Relaxed structures from a DFT study of a vacancy of Mo beside an adatom of H in free-standing monolayer 2H-MoTe2

They can include metastable forms and reference structures, such as a clean host or a free molecule. Learned potentials proposed many of the starting structures, and made any amorphous part.

A slab (HMo80Te162, charge -1, net moment 2 μB), relaxed in r2SCAN+rVV10:
243
Lattice="31.8562 0 0 -15.9281 27.5883 0 0 0 20" pbc="T T F"
Te 10.645 2.048 7.542
Te 14.173 2.044 7.545
Te 3.633 2.098 7.48
Te -1.728 5.087 7.515
Te 1.801 5.129 7.527
Te 8.873 5.123 7.538
Te 12.408 5.117 7.546
Te 15.944 5.112 7.55
Te 3.554 8.196 7.534
Te 7.095 8.195 7.542
Te 10.635 8.187 7.546
Te 14.173 8.183 7.548
Te -1.77 11.228 7.546
Te 1.768 11.242 7.544
Te 5.311 11.25 7.546
Te 8.857 11.252 7.545
Te 12.399 11.252 7.55
Te -0.01 14.298 7.548
Te 3.529 14.303 7.545
Te 7.071 14.305 7.548
Te -1.783 17.362 7.547
Te 1.752 17.361 7.548
Te -7.089 20.441 7.546
Te -3.551 20.43 7.548
Te -0.017 20.425 7.548
Te -12.385 23.548 7.514
Te -5.307 23.498 7.544
Te -1.777 23.493 7.545
Te -10.585 26.583 7.526
Te -7.052 26.568 7.533
Te -3.53 26.563 7.546
Te -0.004 26.56 7.548
Te 7.123 2.05 7.551
Te 17.705 2.04 7.554
Te 21.241 2.032 7.564
Te 24.789 2.006 7.589
Te 28.363 1.965 7.64
Te 5.336 5.143 7.551
Te 19.483 5.105 7.556
Te 23.029 5.088 7.57
Te 26.579 5.066 7.578
Te -3.527 8.142 7.565
Te 0.014 8.163 7.563
Te 17.712 8.178 7.552
Te 21.252 8.167 7.556
Te 24.791 8.153 7.556
Te -5.305 11.224 7.555
Te 19.475 11.244 7.553
Te 23.013 11.233 7.556
Te 15.938 11.25 7.552
Te -7.084 14.302 7.551
Te -3.547 14.296 7.55
Te 10.619 14.313 7.554
Te 14.162 14.321 7.556
Te 17.698 14.321 7.556
Te 21.235 14.313 7.555
Te -8.86 17.381 7.555
Te -5.321 17.368 7.55
Te 5.288 17.36 7.552
Te 8.827 17.359 7.557
Te 12.381 17.379 7.564
Te 15.921 17.4 7.569
Te 19.457 17.393 7.555
Te 3.513 20.421 7.555
Te 7.042 20.415 7.561
Te 10.575 20.409 7.572
Te -10.639 20.462 7.564
Te 14.132 20.465 7.588
Te 17.678 20.485 7.577
Te -8.851 23.519 7.562
Te 1.75 23.488 7.553
Te 5.273 23.479 7.561
Te 8.795 23.47 7.597
Te 12.288 23.455 7.561
Te 15.883 23.58 7.638
Te 7.034 26.542 7.572
Te 10.53 26.503 7.563
Te 3.519 26.553 7.558
Te 0.113 1.935 7.716
Te -14.195 26.718 7.713
Te 14.121 26.546 7.857
Mo 10.635 0.001 9.337
Mo 14.163 0 9.341
Mo 3.689 0.14 9.33
Mo 1.965 3.124 9.332
Mo 5.35 3.088 9.332
Mo 8.889 3.083 9.335
Mo 12.41 3.07 9.338
Mo 15.937 3.067 9.343
Mo 0.013 6.101 9.345
Mo 10.638 6.142 9.337
Mo 14.175 6.139 9.341
Mo 17.711 6.133 9.346
Mo 3.55 6.175 9.337
Mo 7.114 6.157 9.335
Mo -1.764 9.193 9.345
Mo 1.793 9.206 9.339
Mo 5.319 9.21 9.338
Mo 8.863 9.213 9.338
Mo 12.404 9.207 9.341
Mo 15.941 9.204 9.344
Mo 19.48 9.199 9.347
Mo 23.021 9.187 9.349
Mo 26.553 9.179 9.35
Mo -7.075 12.258 9.346
Mo -3.535 12.252 9.344
Mo -0.005 12.255 9.341
Mo 3.535 12.266 9.34
Mo 7.081 12.266 9.341
Mo 10.624 12.268 9.343
Mo 14.167 12.272 9.345
Mo 17.706 12.271 9.346
Mo 21.242 12.264 9.346
Mo -8.85 15.332 9.346
Mo -5.315 15.323 9.344
Mo -1.779 15.321 9.342
Mo 1.758 15.32 9.342
Mo 5.295 15.318 9.344
Mo 8.836 15.319 9.348
Mo 19.467 15.344 9.349
Mo -10.63 18.406 9.349
Mo -7.085 18.4 9.344
Mo -3.549 18.387 9.342
Mo -0.017 18.382 9.343
Mo 3.516 18.378 9.347
Mo 1.745 21.444 9.347
Mo -8.848 21.464 9.345
Mo -5.317 21.457 9.341
Mo -1.782 21.451 9.342
Mo -10.637 24.549 9.343
Mo -7.058 24.538 9.339
Mo -3.538 24.517 9.34
Mo -0.015 24.515 9.344
Mo -8.806 27.575 9.336
Mo 1.756 27.581 9.348
Mo 23.01 3.044 9.365
Mo 26.557 3.037 9.38
Mo -1.713 3.135 9.363
Mo 19.471 3.062 9.351
Mo -3.487 6.093 9.358
Mo 21.251 6.125 9.352
Mo 24.802 6.119 9.358
Mo 12.387 15.332 9.351
Mo 15.929 15.342 9.351
Mo 7.049 18.373 9.354
Mo 10.591 18.367 9.36
Mo 14.142 18.406 9.364
Mo 17.7 18.42 9.357
Mo 5.272 21.436 9.357
Mo 8.798 21.413 9.372
Mo 12.317 21.432 9.382
Mo -12.394 21.522 9.356
Mo 15.909 21.481 9.379
Mo 13.959 24.382 9.434
Mo -14.069 24.536 9.36
Mo 3.508 24.507 9.354
Mo 7.014 24.501 9.372
Mo 10.554 24.485 9.404
Mo 8.79 27.539 9.383
Mo 12.167 27.485 9.436
Mo 5.273 27.577 9.36
Te 0.123 1.906 10.949
Te -14.218 26.742 10.945
Te 10.642 2.048 11.132
Te 14.168 2.045 11.136
Te 17.697 2.041 11.14
Te 28.369 2.019 11.144
Te 7.121 2.052 11.118
Te 1.807 5.122 11.149
Te 5.338 5.14 11.118
Te 8.872 5.122 11.133
Te 12.404 5.116 11.131
Te 15.939 5.112 11.136
Te 19.477 5.108 11.143
Te 23.023 5.099 11.146
Te -3.523 8.153 11.137
Te 0.02 8.166 11.122
Te 3.556 8.194 11.142
Te 7.095 8.192 11.132
Te 10.632 8.184 11.131
Te 14.17 8.182 11.135
Te 17.709 8.178 11.138
Te 21.249 8.171 11.141
Te 24.79 8.163 11.148
Te -5.304 11.229 11.138
Te -1.767 11.231 11.141
Te 1.77 11.241 11.136
Te 5.31 11.246 11.133
Te 8.854 11.248 11.136
Te 12.397 11.248 11.136
Te 15.937 11.248 11.138
Te 19.475 11.244 11.14
Te 23.013 11.236 11.139
Te -7.082 14.303 11.139
Te -3.546 14.298 11.136
Te -0.01 14.297 11.135
Te 3.527 14.299 11.139
Te 7.068 14.299 11.14
Te 10.616 14.306 11.14
Te 14.162 14.314 11.142
Te 17.701 14.317 11.141
Te 21.237 14.312 11.138
Te 8.82 17.348 11.15
Te -8.855 17.381 11.137
Te -5.319 17.369 11.136
Te -1.784 17.362 11.138
Te 1.748 17.357 11.14
Te 5.282 17.352 11.144
Te 15.927 17.39 11.145
Te 19.464 17.388 11.147
Te -7.086 20.443 11.14
Te -3.552 20.431 11.135
Te -0.022 20.423 11.14
Te 3.504 20.415 11.147
Te -10.629 20.461 11.136
Te -8.846 23.523 11.121
Te -5.308 23.501 11.136
Te -1.781 23.493 11.139
Te 1.74 23.486 11.145
Te 15.934 23.559 11.142
Te -10.589 26.592 11.147
Te -7.054 26.571 11.141
Te -3.533 26.564 11.133
Te -0.011 26.56 11.14
Te 21.228 2.036 11.152
Te 24.773 2.021 11.164
Te 3.634 2.097 11.183
Te -1.714 5.104 11.194
Te 26.577 5.09 11.152
Te 12.378 17.367 11.152
Te 7.028 20.402 11.161
Te 10.562 20.386 11.171
Te 14.137 20.445 11.163
Te 17.697 20.472 11.15
Te 12.257 23.402 11.25
Te 5.255 23.473 11.161
Te 8.767 23.454 11.17
Te -12.365 23.552 11.193
Te 7.007 26.542 11.171
Te 14.03 26.491 11.182
Te 3.506 26.553 11.15
Te 10.467 26.502 11.25
H 13.118 25.964 12.52

A slab (HMo35Te72, charge -2, net moment 1 μB), relaxed in rev-vdW-DF2:
108
Lattice="21.2289 0 0 -10.6145 18.3848 0 0 0 20" pbc="T T F"
Te 1.768 5.172 7.485
Te -7.062 14.321 7.527
Te -5.237 17.327 7.477
Te 7.088 2.024 7.571
Te 10.625 2.038 7.573
Te 14.159 2.024 7.607
Te 17.682 2.004 7.594
Te 3.553 2.057 7.559
Te -1.749 5.073 7.565
Te 5.298 5.13 7.568
Te 8.846 5.11 7.575
Te 12.391 5.106 7.582
Te 15.939 5.088 7.608
Te -3.538 8.161 7.575
Te -0.009 8.168 7.59
Te 3.533 8.191 7.566
Te 7.075 8.188 7.571
Te 10.614 8.188 7.585
Te 14.152 8.174 7.578
Te -5.311 11.234 7.578
Te -1.771 11.23 7.567
Te 1.757 11.238 7.569
Te 5.286 11.236 7.579
Te 8.829 11.26 7.6
Te 12.376 11.271 7.601
Te -3.535 14.291 7.59
Te 0 14.285 7.569
Te 3.53 14.298 7.609
Te 7.03 14.285 7.577
Te 10.579 14.345 7.621
Te -1.747 17.35 7.563
Te 1.76 17.347 7.573
Te 5.291 17.347 7.603
Te -8.841 17.452 7.746
Te 0.066 1.955 7.752
Te 8.899 17.396 7.878
Mo 1.847 3.25 9.347
Mo -6.843 18.372 9.342
Mo 15.933 3.04 9.415
Mo 5.322 3.078 9.354
Mo 8.856 3.057 9.373
Mo 12.379 3.063 9.391
Mo 19.371 3.086 9.404
Mo -3.5 6.133 9.391
Mo 0.027 6.101 9.377
Mo 7.074 6.147 9.373
Mo 10.617 6.134 9.383
Mo 14.154 6.135 9.39
Mo 3.497 6.156 9.369
Mo -5.305 9.189 9.386
Mo -1.785 9.201 9.383
Mo 1.77 9.208 9.381
Mo 5.299 9.195 9.384
Mo 8.836 9.202 9.39
Mo 12.392 9.204 9.388
Mo -3.533 12.237 9.382
Mo -0.009 12.249 9.385
Mo 3.514 12.238 9.396
Mo -7.05 12.3 9.387
Mo 7.023 12.253 9.405
Mo 10.595 12.28 9.407
Mo -8.777 15.227 9.391
Mo -5.321 15.35 9.372
Mo -1.748 15.316 9.379
Mo 1.739 15.315 9.395
Mo 5.298 15.307 9.426
Mo -3.528 18.329 9.369
Mo 3.496 18.344 9.405
Mo 0.002 18.376 9.383
Mo 17.544 0.029 9.47
Mo 8.72 15.211 9.452
Te 0.084 1.906 10.949
Te -8.895 17.489 10.929
Te 3.55 2.051 11.13
Te 7.072 2.029 11.16
Te 10.607 2.039 11.191
Te 14.138 2.03 11.2
Te -1.736 5.094 11.213
Te 1.771 5.142 11.246
Te 5.295 5.113 11.163
Te 8.837 5.105 11.177
Te 12.383 5.11 11.194
Te 15.935 5.112 11.188
Te -3.535 8.168 11.199
Te -0.005 8.163 11.17
Te 3.529 8.175 11.189
Te 7.07 8.172 11.193
Te 10.615 8.181 11.189
Te 14.154 8.177 11.198
Te -5.306 11.236 11.192
Te -1.774 11.23 11.2
Te 1.747 11.227 11.205
Te 5.274 11.213 11.21
Te 8.829 11.241 11.202
Te 12.392 11.261 11.185
Te -7.041 14.322 11.237
Te -3.541 14.299 11.165
Te -0.016 14.283 11.204
Te 3.502 14.282 11.204
Te 10.623 14.328 11.212
Te -5.266 17.342 11.246
Te 1.732 17.347 11.215
Te 8.791 17.343 11.196
Te -1.764 17.353 11.19
Te 17.685 2.06 11.269
Te 7.002 14.236 11.276
Te 5.219 17.343 11.26
H 7.832 16.79 12.523

A slab (HMo80Te162, charge -2, net moment 1 μB), relaxed in r2SCAN+rVV10:
243
Lattice="31.8562 0 0 -15.9281 27.5883 0 0 0 20" pbc="T T F"
Te 7.103 2.03 7.546
Te 10.637 2.04 7.541
Te 14.169 2.041 7.549
Te 3.578 2.062 7.529
Te -1.746 5.093 7.543
Te 8.853 5.112 7.543
Te 12.397 5.112 7.547
Te 1.774 5.167 7.488
Te 3.544 8.203 7.542
Te 7.083 8.189 7.542
Te 10.624 8.182 7.549
Te 1.765 11.251 7.547
Te -7.068 20.428 7.547
Te -12.337 23.51 7.49
Te -5.288 23.487 7.542
Te -1.765 23.489 7.548
Te 12.294 23.466 7.549
Te -10.543 26.537 7.49
Te -7.038 26.555 7.534
Te -3.522 26.557 7.546
Te 17.703 2.039 7.557
Te 21.24 2.033 7.574
Te 24.784 2.015 7.606
Te 28.318 1.992 7.616
Te 5.305 5.133 7.553
Te 15.938 5.111 7.554
Te 19.48 5.106 7.565
Te 23.025 5.095 7.576
Te 26.576 5.084 7.604
Te -3.533 8.164 7.566
Te -0.001 8.174 7.581
Te 14.166 8.182 7.552
Te 17.707 8.178 7.558
Te 21.249 8.17 7.567
Te 24.789 8.162 7.57
Te -5.305 11.233 7.567
Te -1.771 11.241 7.556
Te 19.473 11.246 7.561
Te 23.012 11.238 7.563
Te 5.307 11.253 7.551
Te 8.851 11.25 7.55
Te 12.393 11.251 7.553
Te 15.933 11.252 7.558
Te -7.079 14.303 7.559
Te -3.542 14.301 7.556
Te -0.006 14.304 7.556
Te 3.531 14.308 7.551
Te 7.072 14.309 7.552
Te 10.618 14.316 7.56
Te 14.161 14.324 7.561
Te 17.698 14.323 7.562
Te 21.237 14.314 7.563
Te -8.848 17.374 7.559
Te -5.308 17.364 7.555
Te -1.774 17.363 7.552
Te 1.759 17.364 7.552
Te 5.293 17.364 7.557
Te 8.83 17.366 7.562
Te 12.382 17.386 7.567
Te 15.924 17.406 7.575
Te 19.462 17.392 7.56
Te -10.617 20.443 7.564
Te -3.536 20.425 7.551
Te -0.007 20.424 7.552
Te 3.521 20.423 7.559
Te 7.05 20.422 7.565
Te 10.582 20.421 7.58
Te 14.137 20.474 7.59
Te 17.689 20.487 7.578
Te -8.82 23.494 7.56
Te 1.757 23.488 7.554
Te 5.28 23.483 7.567
Te 8.805 23.485 7.602
Te 7.041 26.545 7.57
Te 10.569 26.53 7.599
Te 0.001 26.558 7.551
Te 3.524 26.554 7.563
Te 15.889 23.593 7.653
Te -14.158 26.656 7.707
Te 0.067 1.937 7.783
Te 14.169 26.574 7.868
Mo 3.742 0.012 9.316
Mo 5.341 3.076 9.324
Mo 8.874 3.063 9.332
Mo 12.401 3.065 9.338
Mo 15.932 3.064 9.346
Mo 1.895 3.235 9.33
Mo 10.625 6.135 9.337
Mo 14.165 6.136 9.343
Mo 3.514 6.175 9.339
Mo 7.09 6.152 9.334
Mo 1.788 9.224 9.347
Mo 5.317 9.213 9.341
Mo 8.852 9.207 9.34
Mo 12.395 9.205 9.343
Mo 15.934 9.203 9.348
Mo -0.002 12.265 9.35
Mo 3.532 12.271 9.346
Mo 7.078 12.27 9.345
Mo 10.62 12.268 9.346
Mo 14.161 12.273 9.349
Mo -1.775 15.326 9.35
Mo 1.763 15.327 9.348
Mo 5.298 15.323 9.349
Mo -7.07 18.392 9.349
Mo -3.537 18.385 9.347
Mo -0.008 18.384 9.349
Mo -8.825 21.444 9.346
Mo -5.299 21.448 9.344
Mo -1.77 21.448 9.346
Mo -13.994 24.476 9.349
Mo -10.6 24.524 9.338
Mo -7.033 24.521 9.338
Mo -3.526 24.51 9.341
Mo -0.006 24.513 9.347
Mo -8.803 27.548 9.332
Mo -5.283 27.583 9.337
Mo -1.761 27.583 9.342
Mo 26.554 3.042 9.399
Mo 19.464 3.061 9.357
Mo 22.999 3.056 9.374
Mo 30.025 3.139 9.386
Mo -3.49 6.142 9.372
Mo 0.022 6.107 9.354
Mo 17.704 6.134 9.351
Mo 21.247 6.127 9.361
Mo 24.785 6.13 9.37
Mo -5.302 9.192 9.362
Mo -1.781 9.213 9.357
Mo 19.473 9.201 9.353
Mo 23.016 9.197 9.359
Mo -7.077 12.264 9.355
Mo -3.534 12.266 9.354
Mo 17.702 12.274 9.352
Mo 21.241 12.267 9.354
Mo -8.843 15.331 9.352
Mo -5.308 15.325 9.351
Mo 8.835 15.323 9.352
Mo 12.386 15.337 9.355
Mo 15.929 15.344 9.356
Mo 19.467 15.344 9.354
Mo -10.615 18.394 9.353
Mo 3.521 18.381 9.352
Mo 7.053 18.38 9.358
Mo 10.594 18.372 9.364
Mo 14.141 18.411 9.367
Mo 17.708 18.422 9.36
Mo 1.753 21.446 9.351
Mo 5.279 21.438 9.361
Mo 8.8 21.423 9.375
Mo 12.325 21.449 9.386
Mo -12.365 21.503 9.355
Mo 15.916 21.475 9.377
Mo 13.935 24.407 9.428
Mo 3.511 24.506 9.358
Mo 7.017 24.51 9.376
Mo 10.571 24.482 9.407
Mo 8.78 27.535 9.389
Mo 1.758 27.582 9.351
Mo 5.28 27.572 9.366
Mo 12.206 27.578 9.456
Te 0.089 1.895 10.886
Te -14.197 26.695 10.926
Te 7.098 2.033 11.113
Te 10.631 2.042 11.13
Te 14.161 2.042 11.136
Te 17.692 2.04 11.145
Te 3.585 2.055 11.115
Te 5.31 5.122 11.111
Te 8.85 5.108 11.124
Te 12.391 5.111 11.131
Te 15.93 5.11 11.138
Te 19.47 5.108 11.147
Te 0.011 8.178 11.124
Te 3.55 8.197 11.141
Te 7.083 8.182 11.134
Te 10.621 8.177 11.13
Te 14.161 8.179 11.137
Te 17.701 8.178 11.143
Te 21.243 8.175 11.148
Te -5.304 11.241 11.147
Te 1.77 11.25 11.147
Te 5.308 11.248 11.136
Te 8.849 11.244 11.137
Te 12.39 11.246 11.139
Te 15.931 11.248 11.141
Te 19.47 11.247 11.145
Te 23.011 11.243 11.149
Te -7.077 14.307 11.147
Te -3.54 14.306 11.147
Te -0.005 14.304 11.143
Te 3.531 14.304 11.144
Te 7.069 14.302 11.145
Te 10.615 14.308 11.142
Te 14.16 14.317 11.145
Te 17.699 14.32 11.146
Te 21.238 14.315 11.144
Te -8.844 17.376 11.144
Te -5.307 17.368 11.143
Te -1.775 17.365 11.145
Te 1.755 17.362 11.147
Te 5.288 17.357 11.148
Te 15.93 17.397 11.146
Te -10.608 20.447 11.139
Te -7.066 20.433 11.145
Te -3.538 20.428 11.141
Te -0.012 20.424 11.145
Te 17.709 20.478 11.15
Te -8.819 23.503 11.121
Te -5.291 23.491 11.14
Te -1.771 23.491 11.142
Te 1.747 23.486 11.149
Te 15.943 23.58 11.114
Te -7.044 26.559 11.136
Te -3.528 26.559 11.134
Te -0.008 26.558 11.143
Te 21.224 2.035 11.157
Te 24.761 2.022 11.168
Te 28.321 2.051 11.215
Te -1.728 5.118 11.199
Te 23.015 5.104 11.16
Te 26.572 5.112 11.156
Te 1.788 5.151 11.194
Te -3.528 8.179 11.162
Te 24.786 8.174 11.157
Te -1.767 11.246 11.152
Te 8.824 17.355 11.153
Te 12.38 17.373 11.156
Te 19.469 17.389 11.151
Te 3.512 20.419 11.151
Te 7.036 20.41 11.165
Te 10.57 20.398 11.169
Te 14.145 20.456 11.165
Te -12.322 23.523 11.205
Te 5.262 23.477 11.163
Te 8.777 23.467 11.172
Te -10.56 26.549 11.169
Te 7.012 26.542 11.183
Te 10.493 26.522 11.231
Te 14.06 26.524 11.174
Te 3.509 26.553 11.152
Te 12.268 23.418 11.263
H 13.136 26.006 12.512
